Relaxed surfaces of KTeH (Pbca)

Miller indices refer to the conventional cell with roughly a = 7.2 Å, b = 7.2 Å, c = 14.3 Å. A slab's termination, or an adsorbate's site, needn't be the most stable one. Unless it was free, the lattice is the bulk crystal's, which may come from another functional.

A (001) slab (8 H, 8 K and 8 Te atoms), relaxed in r2SCAN+rVV10:
24
Lattice="7.1572 0 0 0 7.1597 0 0 0 28.0131" pbc="T T F"
H 4.052 1.573 7.424
H 6.684 5.153 7.424
K 0.044 2.327 8.757
Te 3.609 2.363 8.826
K 3.534 5.907 8.757
Te 7.127 5.943 8.826
Te 7.116 1.199 12.144
Te 3.62 4.779 12.144
K 3.543 1.199 12.219
K 0.035 4.779 12.219
H 0.87 2.079 13.235
H 2.709 5.659 13.235
H 4.448 2.079 14.778
H 6.287 5.659 14.778
K 7.122 1.199 15.794
K 3.614 4.779 15.794
Te 3.537 1.199 15.869
Te 0.041 4.779 15.869
Te 0.031 2.363 19.187
Te 3.548 5.943 19.187
K 3.623 2.327 19.256
K 7.113 5.907 19.256
H 0.473 1.573 20.589
H 3.106 5.153 20.589

A (100) slab (16 H, 16 K and 16 Te atoms), relaxed in r2SCAN+rVV10:
48
Lattice="7.1597 0 0 0 14.0744 0 0 0 28.0818" pbc="T T F"
H 5.63 2.531 7.388
H 5.109 9.569 7.388
Te 4.928 1.583 8.566
Te 5.812 8.621 8.566
K 1.354 1.794 8.724
K 4.954 5.194 8.678
Te 1.391 5.359 8.677
K 2.226 8.832 8.724
K 5.786 12.231 8.678
Te 2.189 12.396 8.677
H 2.276 4.384 9.711
H 1.304 11.421 9.711
H 5.851 4.365 11.416
H 4.888 11.402 11.416
K 4.825 1.825 12.175
Te 4.881 5.456 12.234
K 5.915 8.862 12.175
Te 5.859 12.494 12.234
Te 1.244 1.681 12.296
K 1.305 5.314 12.272
Te 2.336 8.718 12.296
K 2.275 12.351 12.272
H 2.166 2.731 13.215
H 1.414 9.768 13.215
H 5.746 2.731 14.866
H 4.994 9.768 14.866
Te 4.824 1.681 15.786
K 4.885 5.314 15.81
Te 1.301 5.456 15.848
Te 5.916 8.718 15.786
K 5.855 12.351 15.81
Te 2.279 12.494 15.848
K 1.245 1.825 15.907
K 2.335 8.862 15.907
H 2.272 4.365 16.665
H 1.308 11.402 16.665
H 5.856 4.384 18.371
H 4.883 11.421 18.371
K 4.934 1.794 19.358
K 1.374 5.194 19.404
Te 4.971 5.359 19.405
K 5.805 8.832 19.358
K 2.206 12.231 19.404
Te 5.769 12.396 19.405
Te 1.348 1.583 19.516
Te 2.232 8.621 19.516
H 2.05 2.531 20.694
H 1.53 9.569 20.694

A (101) slab (16 H, 16 K and 16 Te atoms), relaxed in r2SCAN+rVV10 with the first 22 atoms held:
48
Lattice="7.1597 0 0 0 15.7897 0 0 0 27.4564" pbc="T T F"
Te 4.809 12.382 11.246
Te 2.351 4.46 11.3
K 5.926 4.623 11.313
K 1.233 12.489 11.371
H 4.996 7.292 11.705
H 1.416 5.037 12.562
K 4.813 15.63 12.896
K 2.347 7.706 12.953
Te 5.931 7.87 12.967
Te 1.229 15.737 13.02
H 2.164 14.377 13.297
H 4.996 4.225 14.16
Te 5.931 2.865 14.436
Te 1.229 10.733 14.49
K 4.813 10.896 14.503
K 2.347 2.972 14.561
H 5.744 13.565 14.895
H 2.164 11.31 15.752
K 5.926 6.113 16.086
K 1.233 13.979 16.143
Te 2.351 6.221 16.21
Te 4.809 14.143 16.157
H 6.212 7.511 7.405
Te 5.877 5.999 8.028
Te 0.839 14.128 8.113
K 2.309 6.27 8.207
H 5.571 1.293 8.331
K 4.43 14.266 8.329
K 1.227 1.454 9.738
Te 4.774 1.729 9.731
K 5.803 9.262 9.704
Te 2.192 9.457 9.727
H 0.464 14.583 9.677
H 1.472 8.078 10.343
H 5.81 13.714 11.104
H 1.349 4.888 16.352
H 5.687 10.524 17.113
Te 2.386 1.084 17.725
K 5.933 1.358 17.718
Te 4.968 9.145 17.73
H 6.696 4.019 17.779
K 1.357 9.34 17.752
H 1.589 1.519 19.126
K 2.73 4.336 19.128
K 4.851 12.333 19.25
Te 6.321 4.474 19.343
Te 1.282 12.603 19.429
H 0.948 11.091 20.051
